Relaxed structures: Sr(111) on Li2O(111) (antifluorite structure)

The metal film is strained to fit the substrate, and the learned potential PET-MAD placed it. DFT then relaxed the substrate's upper half and the film's two nearest planes, with the rest of the film rigid.

The strained film alone (28 Sr atoms), relaxed in r2SCAN+rVV10:
28
Lattice="-9.6772 5.5872 0 -9.6773 -5.5872 0 0 0 33.7726" pbc="T T F"
Sr -12.89 -1.86 17.699
Sr -8.738 -2.658 17.935
Sr -17.044 -1.08 17.902
Sr -1.818 -0.267 17.903
Sr -5.976 0.527 17.94
Sr -10.132 1.345 17.898
Sr -14.282 2.127 17.89
Sr -9.186 -5.06 21.346
Sr -10.607 -1.066 21.29
Sr -14.718 -0.278 21.289
Sr -3.665 1.355 21.291
Sr -7.834 2.12 21.347
Sr -11.971 2.945 21.339
Sr -6.435 -1.862 21.353
Sr -11.042 -3.457 24.833
Sr -4.13 -1.062 24.833
Sr -8.278 -0.264 24.833
Sr -12.425 0.534 24.833
Sr -16.572 1.332 24.833
Sr -5.513 2.929 24.833
Sr -9.66 3.727 24.833
Sr -8.738 -2.659 28.335
Sr -12.886 -1.86 28.335
Sr -17.033 -1.062 28.335
Sr -1.826 -0.264 28.335
Sr -5.973 0.534 28.335
Sr -10.121 1.332 28.335
Sr -14.268 2.13 28.335

The substrate's slab alone (96 Li and 48 O atoms), relaxed in r2SCAN+rVV10:
144
Lattice="-9.6772 5.5872 0 -9.6773 -5.5872 0 0 0 33.7726" pbc="T T F"
Li -9.682 -3.729 5.5
Li -6.456 -3.728 5.5
Li -14.521 -0.935 5.5
Li -11.295 -0.935 5.5
Li -8.069 -0.935 5.5
Li -4.844 -0.935 5.5
Li -1.618 -0.935 5.5
Li -12.908 1.859 5.5
Li -9.682 1.859 5.5
Li -6.456 1.859 5.5
Li -3.231 1.859 5.5
Li -8.069 4.652 5.5
O -12.907 -1.866 6.133
O -9.681 -1.866 6.133
O -6.455 -1.866 6.133
O -17.745 0.928 6.133
O -14.519 0.928 6.133
O -11.294 0.928 6.133
O -8.068 0.928 6.133
O -4.842 0.928 6.133
O -1.616 0.928 6.133
O -12.907 3.721 6.133
O -9.681 3.721 6.133
O -6.455 3.721 6.133
Li -11.295 -2.796 6.797
Li -8.069 -2.796 6.797
Li -4.843 -2.796 6.797
Li -16.133 -0.002 6.797
Li -12.908 -0.002 6.797
Li -9.682 -0.002 6.797
Li -6.456 -0.002 6.797
Li -3.23 -0.002 6.797
Li -0.005 -0.002 6.797
Li -11.295 2.791 6.797
Li -8.069 2.791 6.797
Li -4.843 2.791 6.797
Li -12.903 -1.864 8.118
Li -9.677 -1.864 8.118
Li -6.452 -1.864 8.118
Li -17.742 0.929 8.118
Li -14.516 0.929 8.118
Li -11.29 0.929 8.118
Li -8.065 0.929 8.118
Li -4.839 0.929 8.118
Li -1.613 0.929 8.118
Li -12.903 3.723 8.118
Li -9.677 3.723 8.118
Li -6.452 3.723 8.118
O -9.675 -5.587 8.782
O -14.514 -2.793 8.782
O -11.288 -2.793 8.782
O -8.062 -2.793 8.782
O -4.837 -2.793 8.782
O -16.127 0 8.782
O -12.901 0 8.782
O -9.675 0 8.782
O -6.449 0 8.782
O -3.224 0 8.782
O -11.288 2.794 8.782
O -8.062 2.794 8.782
Li -9.677 -3.725 9.442
Li -6.452 -3.725 9.442
Li -14.516 -0.931 9.442
Li -11.29 -0.931 9.442
Li -8.064 -0.931 9.442
Li -4.839 -0.931 9.442
Li -1.613 -0.931 9.442
Li -12.903 1.862 9.442
Li -9.677 1.862 9.442
Li -6.452 1.862 9.442
Li -3.226 1.862 9.442
Li -8.064 4.656 9.442
Li -11.29 -2.794 10.759
Li -8.064 -2.794 10.759
Li -4.839 -2.794 10.759
Li -16.129 0 10.759
Li -12.903 0 10.759
Li -9.677 0 10.759
Li -6.452 0 10.759
Li -3.226 0 10.759
Li 0 0 10.759
Li -11.29 2.794 10.759
Li -8.064 2.794 10.759
Li -4.839 2.794 10.759
O -12.901 -3.725 11.419
O -9.675 -3.725 11.419
O -17.739 -0.931 11.419
O -14.514 -0.931 11.419
O -11.288 -0.931 11.419
O -8.062 -0.931 11.419
O -4.836 -0.931 11.419
O -16.127 1.863 11.419
O -12.901 1.862 11.419
O -9.675 1.863 11.419
O -6.449 1.863 11.419
O -11.288 4.656 11.419
Li -11.289 -4.654 12.083
Li -8.064 -4.654 12.083
Li -16.128 -1.86 12.083
Li -12.902 -1.86 12.083
Li -9.676 -1.86 12.083
Li -6.451 -1.86 12.083
Li -3.225 -1.86 12.083
Li -14.515 0.933 12.083
Li -11.289 0.934 12.083
Li -8.064 0.934 12.083
Li -4.838 0.934 12.083
Li -9.676 3.727 12.083
Li -9.68 -3.723 13.407
Li -6.454 -3.723 13.407
Li -14.518 -0.929 13.407
Li -11.292 -0.929 13.407
Li -8.067 -0.929 13.407
Li -4.841 -0.929 13.407
Li -1.615 -0.929 13.407
Li -12.905 1.865 13.407
Li -9.68 1.865 13.407
Li -6.454 1.865 13.407
Li -3.228 1.864 13.407
Li -8.067 4.658 13.407
O -11.29 -4.651 14.068
O -8.065 -4.651 14.068
O -16.129 -1.858 14.068
O -12.903 -1.858 14.068
O -9.677 -1.858 14.068
O -6.452 -1.858 14.068
O -3.226 -1.858 14.068
O -14.516 0.936 14.068
O -11.29 0.936 14.068
O -8.065 0.936 14.068
O -4.839 0.936 14.068
O -9.677 3.729 14.068
Li -9.678 -5.584 14.705
Li -14.516 -2.791 14.705
Li -11.29 -2.791 14.705
Li -8.065 -2.791 14.705
Li -4.839 -2.791 14.705
Li -16.129 0.003 14.705
Li -12.903 0.003 14.705
Li -9.677 0.003 14.705
Li -6.452 0.003 14.705
Li -3.226 0.003 14.705
Li -11.29 2.797 14.705
Li -8.065 2.797 14.705

The strained film alone (28 Sr atoms), relaxed in r2SCAN+rVV10:
28
Lattice="-9.6772 5.5872 0 -9.6773 -5.5872 0 0 0 33.7726" pbc="T T F"
Sr -9.066 -3.051 17.01
Sr -13.213 -2.253 17.01
Sr -2.154 -0.657 17.01
Sr -6.301 0.142 17.01
Sr -10.448 0.94 17.01
Sr -14.596 1.738 17.01
Sr -7.684 4.132 17.01
Sr -9.523 -5.449 20.491
Sr -6.758 -2.257 20.491
Sr -10.905 -1.458 20.491
Sr -15.053 -0.66 20.491
Sr -3.993 0.936 20.491
Sr -8.14 1.734 20.491
Sr -12.288 2.532 20.491
Sr -11.37 -3.86 24
Sr -4.458 -1.465 24
Sr -8.605 -0.667 24
Sr -12.753 0.131 24
Sr -16.9 0.929 24
Sr -5.841 2.525 24
Sr -9.988 3.324 24
Sr -9.066 -3.062 27.502
Sr -13.214 -2.264 27.502
Sr -2.154 -0.667 27.502
Sr -6.301 0.131 27.502
Sr -10.449 0.929 27.502
Sr -14.596 1.727 27.502
Sr -7.684 4.122 27.502
